Relaxed surfaces of Si2N2O (Cmc21)

Miller indices refer to the conventional cell with roughly a = 8.9 Å, b = 5.5 Å, c = 4.8 Å. A slab's termination, or an adsorbate's site, needn't be the most stable one. Unless it was free, the lattice is the bulk crystal's, which may come from another functional.

A (201) slab (16 N, 8 O and 16 Si atoms), relaxed in r2SCAN with the first 15 atoms held:
40
Lattice="5.5016 0 0 -2.7508 6.5816 0 0 0 26.6985" pbc="T T F"
N -0.683 2.727 11.229
Si 0.829 3.532 11.465
N 2.068 2.347 11.644
O -1.16 6.2 11.777
Si 3.58 2.654 12.425
N 0.683 4.519 12.867
Si -0.829 5.323 13.104
N 3.434 4.138 13.283
O 3.91 1.41 13.416
Si 1.922 4.446 14.064
N -0.683 6.31 14.506
Si 3.58 0.533 14.743
N 2.068 5.93 14.922
O 1.591 3.201 15.054
Si -1.922 6.237 15.703
O 0.844 1.16 6.77
Si 0.906 0.25 7.984
N 2.433 5.432 8.217
N -0.571 5.52 8.253
Si -1.775 4.385 8.374
O 4.006 2.865 8.691
Si 0.94 5.611 9.076
N 0.697 1.072 9.545
Si 4.656 1.778 9.816
N 3.475 0.535 9.951
O 1.062 4.377 10.121
Si 1.925 0.863 10.736
N 3.445 1.505 16.167
Si 1.932 2.309 16.377
N 0.677 1.128 16.597
O -1.591 4.903 16.554
Si 4.684 1.538 17.367
N 2.11 3.285 17.792
Si 3.594 4.253 18.023
N -0.643 3.061 18.144
O 4.232 0.589 18.625
Si 0.776 3.689 18.747
N -1.977 5.412 19.179
Si 1.985 5.834 19.364
N 0.802 4.824 19.891

A (112) slab (20 N, 10 O and 20 Si atoms), relaxed in r2SCAN with the first 17 atoms held:
50
Lattice="5.2251 0 0 -0.5676 10.5402 0 0 0 23.96" pbc="T T F"
O 2.939 8.266 10.12
N 1.289 6.179 10.635
Si 1.429 7.897 10.592
N 4.337 10.419 11.17
Si 3.796 1.194 11.336
O 2.286 0.595 11.366
N 3.216 4.367 11.576
Si 1.772 5.213 11.985
N 1.039 8.606 12.111
Si 0.557 10.266 12.098
O 0.61 4.115 12.275
Si 4.326 3.745 12.747
N 4.186 2.028 12.79
N 2.009 6.267 13.325
O 4.615 6.984 13.521
Si 0.899 7.583 13.491
N 0.888 0.215 13.731
N 4.274 8.143 6.902
O 1.591 8.975 7.027
N 2.768 1.809 7.338
Si 3.123 9.164 7.34
O 0.118 2.258 7.715
Si 0.478 7.958 7.74
N 1.009 6.372 7.818
Si 1.61 2.677 7.998
Si 4.032 1.501 8.347
N 3.595 10.321 8.504
N 1.881 3.96 9.081
Si 0.832 5.376 9.137
O 4.531 4.794 9.226
N 0.348 8.549 9.434
Si 4.138 9.352 9.844
Si 3.414 3.868 9.926
N 3.908 2.21 9.96
Si 4.655 1.037 14.11
Si 3.447 6.102 14.214
N 3.918 4.447 14.283
O 2.949 10.467 14.389
Si 1.432 10.166 14.939
N 1.315 8.42 14.95
N 4.944 2.139 15.45
Si 3.92 3.508 15.764
N 3.294 6.647 15.911
O 2.331 3.062 16.021
Si 1.269 1.867 16.083
Si 1.916 7.634 16.333
N 1.704 0.351 16.404
Si 4.58 5.909 16.776
O 0.673 6.79 17.045
N 4.563 4.339 17.069

A (111) slab (16 N, 8 O and 16 Si atoms), relaxed in r2SCAN with the first 17 atoms held:
40
Lattice="5.2251 0 0 2.3287 6.7425 0 0 0 26.3475" pbc="T T F"
O 3.507 0.374 10.971
Si 3.796 4.049 11.016
O 2.286 3.491 11.236
N 4.905 2.749 11.279
Si 1.997 0.175 11.538
N 4.186 5.304 12.127
Si 1.124 2.902 12.207
N 1.607 1.333 12.75
N 6.113 3.887 13.598
Si 4.668 4.82 13.715
O 3.507 3.872 14.34
Si 1.467 0.804 14.385
O 5.182 0.246 14.605
N 4.905 6.247 14.648
Si 1.997 3.673 14.906
N 1.857 2.059 15.496
Si 6.35 6.399 15.576
N 2.714 3.278 7.08
O 5.286 3.919 7.169
Si 1.566 4.333 7.403
Si 3.678 0.54 7.695
O 2.143 0.033 7.818
N 7.074 5.914 7.98
Si 4.027 3.372 8.088
N 4.228 1.787 8.752
Si 3.386 6.12 8.849
N 3.905 4.561 9.363
N 0.877 0.373 10.224
Si 4.677 1.323 10.37
N 6.811 4.818 16.103
N 3.804 0.648 16.956
Si 2.352 1.548 17.074
O 1.186 0.638 17.679
Si 1.547 4.421 17.812
N 2.592 3.028 17.96
O 5.178 4.054 18.118
Si 4.93 0.434 18.361
Si 4.129 2.988 18.648
N 2.033 5.588 18.88
N 4.606 1.669 19.444

A (401) slab (24 N, 12 O and 24 Si atoms), relaxed in r2SCAN with the first 23 atoms held:
60
Lattice="5.5016 0 0 -2.7508 10.6801 0 0 0 25.6886" pbc="T T F"
N -2.068 8.944 10.749
Si 1.922 9.783 10.727
Si 0.829 7.034 10.9
O 4.342 3.946 11.215
N 0.683 8.71 11.261
Si 0.829 1.311 11.737
N 4.819 0.472 11.759
Si -0.829 9.242 11.91
O 1.16 6.154 12.225
N 2.068 0.238 12.271
Si -0.829 3.519 12.747
N 0.683 2.68 12.769
Si 3.58 0.77 12.92
O -1.16 8.362 13.235
N 3.434 2.446 13.281
N -0.683 4.888 13.779
Si 0.829 5.727 13.757
Si 1.922 2.978 13.93
O 1.16 10.57 14.245
N 2.068 4.654 14.291
N 0.683 7.096 14.789
Si -0.829 7.935 14.767
Si 3.58 5.186 14.94
N 1.951 9.545 6.75
Si 2.526 7.978 7.051
O 1.81 6.446 7.281
N 2.069 2.123 7.675
Si 4.538 0.124 7.785
N 4.836 1.889 7.984
Si 3.445 2.854 8.045
O -1.78 7.995 8.184
Si 1.925 5.428 8.624
Si 0.841 2.516 8.725
N 3.434 4.454 8.665
N 0.655 4.272 9.024
O 1.491 10.308 9.269
Si -0.799 4.795 9.849
N 2.11 6.647 9.837
Si -1.927 7.544 9.751
O 1.032 1.771 10.172
N -0.648 6.483 10.189
O 1.66 2.109 15.303
N 3.425 6.881 15.256
N -0.645 9.277 15.828
Si 0.841 10.146 15.773
Si 1.928 7.464 15.883
N 2.124 9.127 16.185
O 3.952 4.392 16.258
N 3.52 0.788 16.834
Si 2.058 1.78 16.905
Si -1.915 9.563 16.964
N 0.804 0.561 17.372
O 1.773 6.781 17.361
Si 4.877 1.457 17.592
Si 3.702 4.05 17.894
N 2.339 3.019 17.96
N -0.553 2.921 18.239
Si 3.18 6.836 18.188
O -1.787 8.386 18.161
N 3.843 5.511 18.737

A (101) slab (20 N, 10 O and 20 Si atoms), relaxed in r2SCAN with the first 20 atoms held:
50
Lattice="5.5016 0 0 0 10.1253 0 0 0 23.7492" pbc="T T F"
N 0.683 2.086 10.013
N 2.068 7.149 10.013
N 3.434 1.592 10.283
N 4.819 6.655 10.283
Si 4.673 2.771 10.497
Si 3.58 7.834 10.497
Si 1.922 1.63 11.121
Si 0.829 6.692 11.121
O 1.591 0.132 11.656
O 1.16 5.194 11.656
N 4.819 3.251 12.144
N 3.434 8.313 12.144
N 2.068 2.757 12.414
N 0.683 7.819 12.414
Si 0.829 3.936 12.628
Si 1.922 8.998 12.628
Si 3.58 2.794 13.252
Si 4.673 7.857 13.252
O 3.91 1.296 13.786
O 4.342 6.359 13.786
Si 1.771 4.658 7.362
Si 0.98 9.721 7.362
O 1.435 3.097 7.567
O 1.316 8.16 7.567
N 5.187 0.685 7.95
N 3.066 5.747 7.95
N 2.213 0.582 8.061
N 0.537 5.644 8.061
Si 1.004 1.766 8.406
Si 1.747 6.829 8.406
Si 3.71 0.455 8.932
Si 4.542 5.518 8.932
O 4.383 3.984 9.438
O 3.87 9.047 9.438
N 0.711 4.359 14.265
N 2.039 9.422 14.265
N 3.473 3.952 14.519
N 4.779 9.015 14.519
Si 3.527 0.056 14.799
Si 4.725 5.118 14.799
Si 2.039 4.323 15.406
Si 0.712 9.386 15.406
N 0.479 0.71 16.217
N 2.272 5.773 16.217
N 3.22 0.658 16.347
N 5.033 5.721 16.347
Si 1.842 1.556 16.443
Si 0.909 6.619 16.443
O 1.794 3.137 16.534
O 0.957 8.199 16.534
